Relaxed structures: P4/nmm Bi2OS2(001) on Fm-3m PbTe(100)

5 cells of Bi2OS2(001) on 4 of PbTe(100), with [2-10] along [011]; the film is strained by +4.2% and +4.2% in the plane and −2.5% along its normal. The learned potential PET-MAD placed the film on the substrate, for up to three pairs of terminations. DFT then relaxed up to 6 Å on each side of the interface, with the rest of the substrate held and the rest of the film rigid, and the same atoms of each slab alone.

The interface (40 Bi, 20 O, 28 Pb, 40 S and 28 Te atoms), relaxed in r2SCAN+rVV10:
156
Lattice="9.2034 0 0 0 9.2034 0 0 0 60.48" pbc="T T F"
Te 2.296 2.303 6.899
Te 6.898 2.303 6.899
Te 2.296 6.905 6.899
Te 6.898 6.905 6.899
Pb 4.596 0.011 7.048
Pb 9.198 0.011 7.048
Pb 4.596 4.613 7.048
Pb 9.198 4.613 7.048
Pb 2.304 2.302 10.021
Pb 6.905 2.302 10.021
Pb 2.304 6.903 10.021
Pb 6.905 6.903 10.021
Te 0 4.597 10.12
Te 4.601 4.597 10.12
Te 0 9.199 10.12
Te 4.601 9.199 10.12
Pb 0 0 13.413
Pb 4.602 0 13.413
Te 2.301 2.301 13.413
Te 6.902 2.301 13.413
Pb 0 4.602 13.413
Pb 4.602 4.602 13.413
Te 2.301 6.902 13.413
Te 6.902 6.902 13.413
Te 0 0 16.667
Te 4.602 0 16.667
Pb 2.301 2.301 16.667
Pb 6.902 2.301 16.667
Te 0 4.602 16.667
Te 4.602 4.602 16.667
Pb 2.301 6.902 16.667
Pb 6.902 6.902 16.667
Pb 0 0 19.921
Pb 4.602 0 19.921
Te 2.301 2.301 19.921
Te 6.902 2.301 19.921
Pb 0 4.602 19.921
Pb 4.602 4.602 19.921
Te 2.301 6.902 19.921
Te 6.902 6.902 19.921
Te 4.603 0.002 23.214
Pb 2.305 2.284 23.241
Pb 6.882 2.302 23.214
Te 4.591 4.591 23.212
Te 9.195 4.606 23.214
Pb 6.878 6.902 23.243
Te 9.196 9.201 23.219
Pb 2.324 6.901 23.286
Pb 9.192 0.03 26.28
Pb 4.513 4.513 26.336
Pb 9.172 4.632 26.26
Te 2.273 2.289 26.357
Te 6.897 2.312 26.369
Te 2.304 6.893 26.409
Te 6.888 6.917 26.359
Pb 4.694 9.186 26.356
S 3.866 3.679 29.592
S 5.603 9.126 29.613
S 0.099 1.722 29.756
S 7.534 5.347 29.775
Bi 2.605 0.697 29.924
Bi 6.346 2.582 29.893
Bi 0.829 4.33 29.911
Bi 4.417 6.313 29.915
Bi 8.105 8.004 29.868
S 1.91 7.302 30.142
S 8.23 8.174 32.341
S 2.803 0.893 32.385
S 6.44 2.638 32.389
S 0.978 4.46 32.378
S 4.664 6.337 32.379
Bi 5.585 0.065 33.656
Bi 0.063 1.906 33.656
Bi 3.745 3.747 33.656
Bi 7.426 5.587 33.656
Bi 1.904 7.428 33.656
O 7.401 0.893 34.845
O 4.649 1.813 34.847
O 1.879 2.734 34.845
O 8.33 3.654 34.847
O 5.56 4.575 34.845
O 2.808 5.494 34.847
O 0.038 6.415 34.845
O 6.489 7.335 34.847
O 3.719 8.256 34.845
O 0.967 9.176 34.847
Bi 2.829 1.001 36.048
Bi 6.511 2.842 36.048
Bi 0.988 4.683 36.048
Bi 4.67 6.523 36.048
Bi 8.351 8.364 36.048
S 0.037 1.757 37.342
S 3.718 3.598 37.342
S 7.4 5.439 37.342
S 1.877 7.279 37.342
S 5.559 9.12 37.342
Bi 0.053 1.679 39.835
Bi 3.735 3.52 39.835
Bi 7.416 5.361 39.835
Bi 1.894 7.201 39.835
Bi 5.575 9.042 39.835
S 2.777 0.994 40.114
S 6.458 2.834 40.114
S 0.936 4.675 40.114
S 4.618 6.516 40.114
S 8.299 8.356 40.114
S 5.598 0.052 43.156
S 0.076 1.893 43.156
S 3.758 3.733 43.156
S 7.439 5.574 43.156
S 1.917 7.415 43.156
Bi 2.745 0.769 43.425
Bi 6.426 2.61 43.425
Bi 0.904 4.45 43.425
Bi 4.585 6.291 43.425
Bi 8.267 8.132 43.425
S 2.781 0.837 45.919
S 6.462 2.677 45.919
S 0.94 4.518 45.919
S 4.621 6.359 45.919
S 8.303 8.199 45.919
Bi 5.585 0.065 47.224
Bi 0.063 1.906 47.224
Bi 3.745 3.747 47.224
Bi 7.426 5.587 47.224
Bi 1.904 7.428 47.224
O 7.401 0.893 48.413
O 4.649 1.813 48.415
O 1.879 2.734 48.413
O 8.33 3.654 48.415
O 5.56 4.575 48.413
O 2.808 5.494 48.415
O 0.038 6.415 48.413
O 6.489 7.335 48.415
O 3.719 8.256 48.413
O 0.967 9.176 48.415
Bi 2.829 1.001 49.615
Bi 6.511 2.842 49.615
Bi 0.988 4.683 49.615
Bi 4.67 6.523 49.615
Bi 8.351 8.364 49.615
S 0.023 1.744 50.888
S 3.705 3.585 50.888
S 7.386 5.426 50.888
S 1.864 7.266 50.888
S 5.545 9.107 50.888
Bi 0.061 1.554 53.355
Bi 3.743 3.395 53.355
Bi 7.424 5.236 53.355
Bi 1.902 7.076 53.355
Bi 5.583 8.917 53.355
S 2.725 0.937 53.546
S 6.407 2.777 53.546
S 0.885 4.618 53.546
S 4.566 6.459 53.546
S 8.248 8.299 53.546

The strained slab of P4/nmm Bi2OS2(001) alone (40 Bi, 20 O and 40 S atoms), relaxed in r2SCAN+rVV10:
100
Lattice="9.2034 0 0 0 9.2034 0 0 0 38.4" pbc="T T F"
S 0.131 1.788 7.248
S 3.813 3.629 7.247
S 7.494 5.47 7.247
S 1.972 7.31 7.247
S 5.653 9.151 7.247
Bi 2.627 0.726 7.473
Bi 6.309 2.567 7.472
Bi 0.787 4.407 7.473
Bi 4.468 6.248 7.472
Bi 8.149 8.089 7.472
S 2.759 0.829 9.941
S 6.44 2.669 9.94
S 0.918 4.51 9.941
S 4.6 6.35 9.939
S 8.281 8.191 9.94
Bi 5.562 0.076 11.224
Bi 0.04 1.917 11.224
Bi 3.721 3.757 11.224
Bi 7.403 5.598 11.224
Bi 1.881 7.439 11.224
O 7.377 0.904 12.413
O 4.625 1.824 12.414
O 1.855 2.745 12.413
O 8.307 3.664 12.414
O 5.537 4.585 12.413
O 2.785 5.505 12.414
O 0.015 6.426 12.413
O 6.466 7.346 12.414
O 3.696 8.267 12.413
O 0.944 9.186 12.414
Bi 2.806 1.012 13.615
Bi 6.487 2.853 13.615
Bi 0.965 4.693 13.615
Bi 4.646 6.534 13.615
Bi 8.328 8.375 13.615
S 0.014 1.768 14.91
S 3.695 3.609 14.91
S 7.376 5.449 14.91
S 1.854 7.29 14.91
S 5.536 9.131 14.91
Bi 0.03 1.69 17.402
Bi 3.711 3.531 17.402
Bi 7.393 5.371 17.402
Bi 1.871 7.212 17.402
Bi 5.552 9.053 17.402
S 2.754 1.004 17.681
S 6.435 2.845 17.681
S 0.913 4.686 17.681
S 4.594 6.526 17.681
S 8.276 8.367 17.681
S 5.575 0.063 20.723
S 0.053 1.903 20.723
S 3.734 3.744 20.723
S 7.416 5.585 20.723
S 1.894 7.425 20.723
Bi 2.721 0.78 20.993
Bi 6.403 2.62 20.993
Bi 0.881 4.461 20.993
Bi 4.562 6.302 20.993
Bi 8.243 8.142 20.993
S 2.757 0.847 23.486
S 6.439 2.688 23.486
S 0.917 4.529 23.486
S 4.598 6.369 23.486
S 8.279 8.21 23.486
Bi 5.562 0.076 24.791
Bi 0.04 1.917 24.791
Bi 3.721 3.757 24.791
Bi 7.403 5.598 24.791
Bi 1.881 7.439 24.791
O 7.377 0.904 25.98
O 4.625 1.824 25.982
O 1.855 2.745 25.98
O 8.307 3.664 25.982
O 5.537 4.585 25.98
O 2.785 5.505 25.982
O 0.015 6.426 25.98
O 6.466 7.346 25.982
O 3.696 8.267 25.98
O 0.944 9.186 25.982
Bi 2.806 1.012 27.183
Bi 6.487 2.853 27.183
Bi 0.965 4.693 27.183
Bi 4.646 6.534 27.183
Bi 8.328 8.375 27.183
S 0 1.755 28.456
S 3.682 3.596 28.456
S 7.363 5.436 28.456
S 1.841 7.277 28.456
S 5.522 9.118 28.456
Bi 0.038 1.565 30.922
Bi 3.719 3.406 30.922
Bi 7.401 5.246 30.922
Bi 1.879 7.087 30.922
Bi 5.56 8.928 30.922
S 2.702 0.947 31.113
S 6.383 2.788 31.113
S 0.862 4.629 31.113
S 4.543 6.469 31.113
S 8.224 8.31 31.113
